Relaxed point defects in SrLu2S4 (Cmcm)

Each is one defect in a periodic cell, named by the atoms that it adds and removes. Nearby atoms may have rearranged, and its site needn't be the most stable one. Unless it was free, the lattice is the bulk crystal's, which may come from another functional.

Lu in place of one Sr atom (Lu41S80Sr19, charge +1), relaxed in r2SCAN+rVV10:
140
Lattice="-13.5884 -6.3584 0 -7.7648 0 13.1742 -11.6472 12.7169 0" pbc="T T T"
S -17.464 -0.004 0.02
S -9.711 0.001 0.029
S -5.807 0.018 0.014
S -1.939 0.023 0.004
S -23.29 6.38 0.003
S -19.424 6.373 0.021
S -15.531 6.36 0.02
S -11.651 6.36 0.015
S -7.767 6.357 0.006
Lu -13.582 -4.655 0.898
Lu -19.412 1.714 0.901
Lu -15.522 1.692 0.92
Lu -11.659 1.694 0.92
Lu -7.76 1.72 0.899
Lu -3.863 1.731 0.91
Lu -21.365 8.094 0.909
Lu -17.47 8.084 0.901
Lu -13.588 8.088 0.894
Lu -9.703 8.082 0.896
S -7.77 -2.918 1.502
S -21.348 3.437 1.496
S -17.452 3.408 1.524
S -13.59 3.411 1.526
S -9.724 3.41 1.516
S -5.814 3.435 1.498
S -15.531 9.804 1.496
S -11.644 9.802 1.488
S -15.436 -2.858 1.554
S -11.735 -2.855 1.555
Lu -13.589 -1.557 3.305
Sr -17.48 -1.43 3.295
Sr -9.696 -1.424 3.296
Sr -5.82 -1.398 3.296
S -15.329 0.485 3.292
S -11.852 0.486 3.292
S -19.389 0.727 3.292
S -7.785 0.735 3.291
S -3.862 0.75 3.295
Sr -23.296 4.936 3.292
Sr -7.764 4.948 3.293
Sr -19.42 4.953 3.294
Sr -15.53 4.98 3.295
Sr -11.65 4.981 3.293
S -25.236 7.089 3.294
S -21.378 7.107 3.293
S -17.486 7.102 3.295
S -13.59 7.117 3.293
S -9.694 7.103 3.292
Sr -13.586 11.295 3.295
S -15.44 -2.862 5.038
S -11.738 -2.862 5.035
S -19.406 -2.926 5.087
S -25.234 3.445 5.1
S -21.351 3.44 5.095
S -17.455 3.408 5.068
S -13.589 3.408 5.061
S -9.726 3.404 5.064
S -19.421 9.797 5.091
S -15.534 9.804 5.096
Lu -13.588 -4.661 5.692
Lu -17.458 -4.625 5.681
Lu -23.294 1.724 5.689
Lu -19.416 1.713 5.684
Lu -15.522 1.69 5.667
Lu -11.657 1.69 5.668
Lu -7.762 1.715 5.685
Lu -21.368 8.088 5.678
Lu -17.472 8.085 5.689
Lu -13.59 8.089 5.692
S -21.357 -0.004 6.571
S -17.465 -0.006 6.555
S -13.589 0.011 6.611
S -9.712 -0.004 6.555
S -5.811 0.017 6.576
S -27.179 6.38 6.587
S -23.292 6.378 6.591
S -19.425 6.372 6.574
S -15.532 6.359 6.572
S -11.652 6.358 6.566
Lu -19.412 -1.7 7.477
Lu -15.519 -1.687 7.497
Lu -11.659 -1.69 7.495
Lu -13.591 4.643 7.465
Lu -9.715 4.646 7.463
Lu -25.238 4.66 7.499
Lu -21.352 4.658 7.493
Lu -17.472 4.65 7.471
Lu -19.414 11.021 7.484
Lu -15.531 11.019 7.493
S -17.45 -3.411 8.065
S -13.59 -3.421 8.077
S -23.297 2.942 8.086
S -19.411 2.934 8.076
S -15.532 2.919 8.054
S -11.651 2.916 8.055
S -7.766 2.941 8.07
S -21.373 9.305 8.061
S -17.476 9.302 8.083
S -13.59 9.301 8.089
Sr -19.411 -4.918 9.873
S -23.297 -0.729 9.863
S -19.405 -0.715 9.872
S -15.53 -0.708 9.89
S -11.645 -0.705 9.883
S -7.764 -0.707 9.873
Sr -25.236 1.426 9.882
Sr -21.357 1.428 9.885
Sr -17.471 1.444 9.881
Sr -13.587 1.442 9.887
Sr -9.703 1.443 9.88
S -25.238 5.638 9.9
S -21.356 5.631 9.896
S -17.475 5.621 9.877
S -13.584 5.623 9.869
S -29.118 5.652 9.884
Sr -27.175 7.794 9.894
Sr -23.297 7.787 9.884
Sr -19.415 7.78 9.871
Sr -15.531 7.775 9.882
S -21.349 -3.42 11.686
S -17.487 -3.407 11.7
S -27.175 2.936 11.685
S -23.3 2.922 11.708
S -19.419 2.918 11.705
S -15.533 2.941 11.685
S -11.623 2.946 11.7
S -25.238 9.307 11.683
S -21.351 9.302 11.67
S -17.472 9.299 11.673
Lu -23.277 -1.687 12.265
Lu -19.422 -1.686 12.267
Lu -15.528 -1.693 12.287
Lu -11.644 -1.698 12.276
Lu -21.359 4.645 12.295
Lu -29.115 4.656 12.275
Lu -25.238 4.652 12.298
Lu -17.483 4.65 12.285
Lu -13.586 4.657 12.275
Lu -19.408 11.017 12.265
S -21.353 0.024 13.129

Sr in place of one Lu atom (Lu39S80Sr21, charge -1), relaxed in r2SCAN+rVV10:
140
Lattice="-13.5884 -6.3584 0 -7.7648 0 13.1742 -11.6472 12.7169 0" pbc="T T T"
S -19.405 6.346 0.011
S -15.533 6.349 0.012
S -11.649 6.353 0.018
Lu -19.403 1.708 0.889
Lu -15.527 1.709 0.895
Lu -11.634 1.711 0.896
Lu -7.761 1.719 0.883
Lu -3.878 1.737 0.904
Lu -21.363 8.087 0.906
Lu -17.492 8.064 0.898
Lu -13.6 8.065 0.891
Lu -9.708 8.068 0.894
Sr -13.593 -4.671 0.983
S -7.752 -2.92 1.499
S -15.672 -2.791 1.516
S -11.505 -2.794 1.515
S -21.345 3.405 1.496
S -17.469 3.424 1.505
S -13.585 3.426 1.505
S -9.706 3.438 1.498
S -5.843 3.446 1.495
S -15.545 9.766 1.49
S -11.654 9.78 1.491
Sr -17.49 -1.403 3.346
Sr -13.589 -1.426 3.264
Sr -9.689 -1.401 3.344
Sr -5.822 -1.421 3.285
S -19.428 0.74 3.293
S -15.529 0.737 3.294
S -11.651 0.737 3.294
S -7.751 0.742 3.285
S -3.87 0.714 3.296
Sr -23.284 4.885 3.297
Sr -19.419 4.927 3.288
Sr -15.532 4.927 3.295
Sr -11.649 4.933 3.296
Sr -7.766 4.934 3.299
S -21.367 7.065 3.3
S -17.477 7.068 3.296
S -13.594 7.079 3.292
S -9.711 7.085 3.295
Sr -13.605 11.246 3.299
S -25.237 6.914 3.519
S -19.411 -2.943 5.098
S -15.523 -2.938 5.104
S -11.655 -2.939 5.102
S -25.236 3.404 5.113
S -21.352 3.424 5.109
S -17.474 3.425 5.097
S -13.59 3.428 5.097
S -9.709 3.427 5.094
S -19.409 9.77 5.094
S -15.536 9.775 5.1
Lu -17.459 -4.66 5.691
Lu -13.589 -4.651 5.747
Lu -23.294 1.698 5.698
Lu -19.413 1.703 5.695
Lu -15.529 1.704 5.689
Lu -11.649 1.707 5.688
Lu -7.764 1.705 5.686
Lu -21.365 8.059 5.69
Lu -17.473 8.054 5.688
Lu -13.591 8.057 5.691
S -21.355 -0.011 6.581
S -17.471 -0.011 6.567
S -13.59 0.002 6.591
S -9.705 -0.014 6.561
S -5.824 -0.013 6.569
S -15.53 6.349 6.59
S -11.651 6.345 6.579
S -19.414 6.352 6.593
S -27.192 6.374 6.685
S -23.278 6.38 6.696
Lu -19.414 -1.72 7.494
Lu -15.534 -1.714 7.489
Lu -11.647 -1.712 7.486
Lu -25.237 4.642 7.497
Lu -21.355 4.648 7.505
Lu -17.473 4.645 7.491
Lu -13.583 4.641 7.492
Lu -9.71 4.639 7.497
Lu -19.409 11.002 7.482
Lu -15.53 11.002 7.494
S -17.477 -3.431 8.087
S -13.591 -3.404 8.126
S -23.294 2.923 8.092
S -19.408 2.925 8.09
S -15.53 2.929 8.084
S -11.648 2.919 8.088
S -7.769 2.921 8.076
S -21.349 9.291 8.083
S -17.474 9.277 8.081
S -13.59 9.276 8.085
Sr -19.415 -4.94 9.925
S -23.31 -0.698 9.866
S -19.394 -0.692 9.863
S -15.53 -0.714 9.875
S -11.658 -0.72 9.868
S -7.769 -0.73 9.874
Sr -25.239 1.43 9.899
Sr -21.354 1.426 9.896
Sr -17.463 1.436 9.91
Sr -13.59 1.427 9.894
Sr -9.705 1.424 9.93
S -29.123 5.615 9.881
S -25.234 5.617 9.896
S -21.34 5.627 9.899
S -17.471 5.636 9.882
S -13.595 5.641 9.876
Sr -27.186 7.758 9.869
Sr -23.295 7.764 9.869
Sr -19.415 7.786 9.884
Sr -15.534 7.786 9.887
S -21.353 -3.332 11.59
S -17.46 -3.424 11.673
S -27.166 2.922 11.674
S -23.291 2.942 11.685
S -19.415 2.945 11.684
S -11.661 2.945 11.673
S -15.527 2.957 11.673
S -25.263 9.264 11.671
S -21.364 9.272 11.671
S -17.482 9.273 11.676
Lu -23.288 -1.703 12.272
Lu -19.411 -1.704 12.269
Lu -15.531 -1.703 12.273
Lu -11.678 -1.725 12.261
Lu -29.113 4.63 12.276
Lu -25.243 4.646 12.29
Lu -21.357 4.65 12.294
Lu -17.474 4.656 12.28
Lu -13.582 4.664 12.278
Lu -19.426 11.014 12.277
S -9.817 -0.061 13.113
S -25.246 0.049 13.114
S -17.457 0.053 13.11
S -30.965 6.294 13.123
S -21.351 0.025 13.165
S -13.604 0.009 13.167
S -15.534 6.364 13.17
